Relaxed crystal structures

La2ThTi2N6 (I4/mmm), no spin, relaxed in r2SCAN:
{"group": "I4/mmm", "cell": {"a": 3.974, "c": 19.851}, "sites": [["Th", "2a", 0, 0, 0], ["La", "4e", 0, 0, 0.1803], ["Ti", "4e", 0, 0, 0.3999], ["N", "4e", 0, 0, 0.3049], ["N", "8g", 0, 0.5, 0.0786]]}

La2Hf3N6 (I4/mmm), relaxed in r2SCAN:
{"group": "I4/mmm", "cell": {"a": 4, "c": 20.011}, "sites": [["Hf", "2a", 0, 0, 0], ["La", "4e", 0, 0, 0.1844], ["Hf", "4e", 0, 0, 0.4072], ["N", "4e", 0, 0, 0.3029], ["N", "8g", 0, 0.5, 0.0665]]}
